Relaxed structures: P212121 BaGeO3(001) on P42/mnm MgF2(101)

1 cell of BaGeO3(001) on 1 of MgF2(101), with [100] along [010]; the film is strained by −0.2% and −3.6% in the plane and +2.2% along its normal. The learned potential PET-MAD placed the film on the substrate, for up to three pairs of terminations. DFT then relaxed up to 6 Å on each side of the interface, with the rest of the substrate held and the rest of the film rigid, and the same atoms of each slab alone.

The interface (6 Ba, 32 F, 6 Ge, 16 Mg and 18 O atoms), relaxed in r2SCAN+rVV10:
78
Lattice="4.5863 0 0 0 5.495 0 0 0 51.84" pbc="T T F"
F 0.908 2.258 6.758
F 1.381 5.004 6.756
Mg 0.13 0.723 7.545
Mg 2.162 3.471 7.544
F 3.187 1.837 8.211
F 3.69 4.585 8.213
F 0.902 0.598 9.335
F 1.39 3.345 9.335
Mg 2.314 1.75 10.045
Mg 4.566 4.497 10.046
F 3.191 0.156 10.81
F 3.689 2.903 10.81
F 1.388 1.682 11.82
F 0.905 4.429 11.82
Mg 2.293 0.093 12.585
Mg 0 2.84 12.585
F 3.682 1.252 13.35
F 3.198 3.999 13.35
F 1.388 0.015 14.347
F 0.905 2.762 14.347
Mg 0 1.173 15.111
Mg 2.293 3.921 15.111
F 3.198 2.332 15.876
F 3.682 5.08 15.876
F 0.905 1.095 16.873
F 1.388 3.842 16.873
Mg 2.293 2.254 17.637
Mg 0 5.001 17.637
F 3.198 0.665 18.402
F 3.682 3.413 18.402
F 1.388 2.175 19.399
F 0.905 4.923 19.399
Mg 2.293 0.587 20.164
Mg 0 3.334 20.164
F 3.694 1.745 20.933
F 3.178 4.469 20.919
F 0.891 3.287 21.943
F 1.407 0.517 21.953
Mg 0.024 1.711 22.702
Mg 2.309 4.374 22.711
F 3.712 0.08 23.337
F 3.192 2.791 23.512
F 0.952 1.579 24.523
F 1.48 4.363 24.538
Mg 4.555 5.452 25.021
Mg 2.311 2.703 25.479
F 3.785 3.933 25.854
F 3.362 1.095 26.052
O 1.55 3.089 27.38
Ba 3.549 4.929 28.186
O 1.338 0.455 28.826
Ge 1.135 2.163 28.756
O 3.954 2.32 29.139
O 1.657 2.797 30.375
Ge 3.422 2.84 30.781
O 3.709 4.519 30.986
Ba 1.346 0.156 31.656
O 3.701 1.776 32.098
O 1.462 4.503 34.023
Ba 3.84 2.828 34.519
O 1.477 1.713 35.23
Ge 1.779 0.033 35.36
O 3.565 5.452 35.681
O 1.273 4.987 37.005
Ge 4.072 4.911 37.327
O 3.771 3.232 37.456
Ba 1.549 2.116 38.167
O 3.756 0.44 38.664
O 1.428 3.174 40.565
Ba 3.624 4.849 41.069
O 1.397 0.455 41.859
Ge 1.101 2.153 41.905
O 3.905 2.255 42.187
O 1.615 2.724 43.532
Ge 3.413 2.746 43.875
O 3.703 4.431 44.003
Ba 1.337 0.099 44.642
O 3.706 1.579 45.075

The strained slab of P212121 BaGeO3(001) alone (6 Ba, 6 Ge and 18 O atoms), relaxed in r2SCAN+rVV10:
30
Lattice="4.5863 0 0 0 5.495 0 0 0 30.72" pbc="T T F"
O 1.403 3.344 6.612
Ba 3.626 4.859 7.075
O 1.4 0.509 7.726
Ge 1.113 2.199 7.834
O 3.901 2.231 8.176
O 1.602 2.706 9.514
Ge 3.385 2.806 9.801
O 3.681 4.504 9.842
Ba 1.321 0.109 10.637
O 3.71 1.78 11.138
O 1.458 4.508 13.041
Ba 3.835 2.833 13.536
O 1.472 1.718 14.248
Ge 1.774 0.039 14.378
O 3.56 5.457 14.699
O 1.268 4.992 16.023
Ge 4.067 4.916 16.345
O 3.766 3.237 16.474
Ba 1.544 2.122 17.185
O 3.751 0.446 17.682
O 1.423 3.18 19.583
Ba 3.619 4.855 20.087
O 1.392 0.461 20.877
Ge 1.096 2.159 20.923
O 3.9 2.261 21.205
O 1.61 2.73 22.55
Ge 3.409 2.752 22.893
O 3.698 4.437 23.021
Ba 1.332 0.104 23.66
O 3.701 1.584 24.093
